Relaxed structures from a DFT study of BCl3 adsorbed on bare α-MoO3(010)

They can include metastable forms and reference structures, such as a clean host or a free molecule. Learned potentials proposed many of the starting structures, and made any amorphous part.

A slab (BCl3Mo18O54), relaxed in r2SCAN+rVV10 with the first 27 atoms held:
76
Lattice="11.0355 0 0 0 11.7096 0 0 0 27" pbc="T T F"
O 2.753 3.767 5
O 6.432 3.767 5
O 10.111 3.767 5
O 2.753 7.671 5
O 6.432 7.671 5
O 10.111 7.671 5
O 2.753 11.574 5
O 6.432 11.574 5
O 10.111 11.574 5
Mo 2.754 3.602 6.657
Mo 6.432 3.602 6.657
Mo 10.111 3.602 6.657
Mo 2.754 7.505 6.657
Mo 6.432 7.505 6.657
Mo 10.111 7.505 6.657
Mo 2.754 11.409 6.657
Mo 6.432 11.409 6.657
Mo 10.111 11.409 6.657
O 2.754 1.868 6.876
O 6.432 1.868 6.876
O 10.111 1.868 6.876
O 2.754 5.771 6.876
O 6.432 5.771 6.876
O 10.111 5.771 6.876
O 2.754 9.674 6.876
O 6.432 9.674 6.876
O 10.111 9.674 6.876
O 4.593 0.003 7.202
O 0.915 3.899 7.196
O 4.593 3.893 7.193
O 8.271 3.898 7.196
O 0.914 7.803 7.193
O 4.593 7.805 7.187
O 8.272 7.803 7.193
O 0.915 11.706 7.192
O 8.271 11.707 7.192
O 2.755 3.896 9.035
O 6.431 3.896 9.038
O 10.111 3.895 9.034
O 2.75 7.799 9.026
O 6.436 7.799 9.025
O 10.111 7.8 9.03
O 2.755 11.706 9.026
O 6.432 11.706 9.026
O 10.111 11.705 9.029
O 0.916 2.025 9.346
O 0.914 5.927 9.347
O 4.593 5.941 9.295
O 8.272 5.927 9.345
O 0.915 9.834 9.341
O 4.593 9.825 9.313
O 8.271 9.833 9.339
O 4.593 2.026 9.41
O 8.271 2.025 9.35
Mo 0.915 0.29 9.568
Mo 4.593 0.283 9.562
Mo 8.272 0.289 9.568
Mo 0.915 4.192 9.571
Mo 4.592 4.213 9.568
Mo 8.272 4.192 9.572
Mo 0.915 8.098 9.565
Mo 4.593 8.094 9.555
Mo 8.271 8.098 9.565
O 4.594 0.043 11.213
O 0.914 0.124 11.225
O 8.277 0.119 11.225
O 0.913 4.028 11.229
O 8.277 4.032 11.23
O 4.588 4.124 11.228
O 0.917 7.936 11.223
O 4.593 7.938 11.214
O 8.269 7.937 11.223
Cl 6.16 2.107 13.185
Cl 3.135 2.083 13.271
B 4.666 1.35 13.674
Cl 4.705 11.598 14.611

A slab (BCl3Mo18O54), relaxed in r2SCAN+rVV10 with the first 27 atoms held:
76
Lattice="11.0355 0 0 0 11.7096 0 0 0 27" pbc="T T F"
O 2.753 3.767 5
O 6.432 3.767 5
O 10.111 3.767 5
O 2.753 7.671 5
O 6.432 7.671 5
O 10.111 7.671 5
O 2.753 11.574 5
O 6.432 11.574 5
O 10.111 11.574 5
Mo 2.754 3.602 6.657
Mo 6.432 3.602 6.657
Mo 10.111 3.602 6.657
Mo 2.754 7.505 6.657
Mo 6.432 7.505 6.657
Mo 10.111 7.505 6.657
Mo 2.754 11.409 6.657
Mo 6.432 11.409 6.657
Mo 10.111 11.409 6.657
O 2.754 1.868 6.876
O 6.432 1.868 6.876
O 10.111 1.868 6.876
O 2.754 5.771 6.876
O 6.432 5.771 6.876
O 10.111 5.771 6.876
O 2.754 9.674 6.876
O 6.432 9.674 6.876
O 10.111 9.674 6.876
O 0.915 3.901 7.192
O 4.593 3.9 7.193
O 8.271 3.9 7.193
O 0.915 7.803 7.196
O 4.593 7.803 7.194
O 8.272 7.802 7.193
O 0.917 11.704 7.194
O 4.591 11.706 7.2
O 8.271 11.707 7.188
O 2.755 3.897 9.028
O 6.432 3.897 9.031
O 10.111 3.897 9.031
O 2.754 7.801 9.035
O 6.434 7.8 9.027
O 10.112 7.801 9.031
O 6.434 11.704 9.016
O 10.106 11.704 9.016
O 2.754 11.703 9.053
O 0.916 2.029 9.327
O 4.593 2.026 9.336
O 8.27 2.026 9.341
O 0.915 5.927 9.345
O 4.593 5.929 9.342
O 8.272 5.93 9.343
O 8.271 9.833 9.338
O 0.914 9.834 9.359
O 4.595 9.832 9.351
Mo 0.906 0.295 9.566
Mo 4.597 0.292 9.559
Mo 8.27 0.291 9.561
Mo 0.915 4.192 9.566
Mo 4.593 4.194 9.566
Mo 8.272 4.195 9.567
Mo 0.916 8.097 9.571
Mo 4.596 8.096 9.569
Mo 8.272 8.098 9.565
O 4.642 0.133 11.22
O 8.269 0.125 11.218
O 0.845 0.154 11.223
O 0.919 4.023 11.224
O 4.589 4.028 11.223
O 8.272 4.031 11.224
O 0.913 7.923 11.229
O 4.609 7.923 11.225
O 8.271 7.938 11.223
Cl 2.682 9.997 13.141
Cl 2.795 1.259 13.678
B 3.532 11.392 13.757
Cl 5.093 11.195 14.494

A slab (BCl3Mo18O54), relaxed in r2SCAN+rVV10 with the first 27 atoms held:
76
Lattice="11.0355 0 0 0 11.7096 0 0 0 27" pbc="T T F"
O 2.753 3.767 5
O 6.432 3.767 5
O 10.111 3.767 5
O 2.753 7.671 5
O 6.432 7.671 5
O 10.111 7.671 5
O 2.753 11.574 5
O 6.432 11.574 5
O 10.111 11.574 5
Mo 2.754 3.602 6.657
Mo 6.432 3.602 6.657
Mo 10.111 3.602 6.657
Mo 2.754 7.505 6.657
Mo 6.432 7.505 6.657
Mo 10.111 7.505 6.657
Mo 2.754 11.409 6.657
Mo 6.432 11.409 6.657
Mo 10.111 11.409 6.657
O 2.754 1.868 6.876
O 6.432 1.868 6.876
O 10.111 1.868 6.876
O 2.754 5.771 6.876
O 6.432 5.771 6.876
O 10.111 5.771 6.876
O 2.754 9.674 6.876
O 6.432 9.674 6.876
O 10.111 9.674 6.876
O 0.915 3.894 7.189
O 4.592 3.901 7.186
O 8.272 3.901 7.185
O 0.915 7.81 7.192
O 4.593 7.808 7.188
O 8.272 7.808 7.187
O 4.583 11.7 7.176
O 8.282 11.7 7.176
O 0.915 0 7.265
O 6.432 0.001 8.999
O 2.752 3.894 9.019
O 6.432 3.889 9.025
O 10.113 3.894 9.018
O 2.761 7.806 9.025
O 6.432 7.809 9.021
O 10.103 7.806 9.025
O 2.751 11.698 9.043
O 10.114 11.698 9.044
O 0.914 2.011 9.329
O 4.582 2.023 9.31
O 8.283 2.023 9.309
O 0.914 5.931 9.294
O 4.597 5.928 9.34
O 8.268 5.928 9.34
O 0.914 9.829 9.408
O 4.597 9.847 9.368
O 8.268 9.848 9.369
Mo 0.915 0.285 9.494
Mo 0.914 4.207 9.546
Mo 4.609 0.294 9.58
Mo 8.256 0.294 9.58
Mo 4.593 4.193 9.561
Mo 8.271 4.193 9.561
Mo 0.914 8.083 9.572
Mo 4.593 8.105 9.573
Mo 8.271 8.105 9.573
O 0.918 0.117 11.217
O 4.691 0.191 11.234
O 8.174 0.193 11.234
O 0.914 4.049 11.203
O 4.591 4.022 11.217
O 8.274 4.021 11.216
O 0.914 7.819 11.21
O 4.612 7.919 11.225
O 8.252 7.919 11.225
Cl 2.446 10.152 12.621
Cl 10.419 10.155 12.617
B 0.916 11.154 12.627
Cl 0.915 0.803 13.807
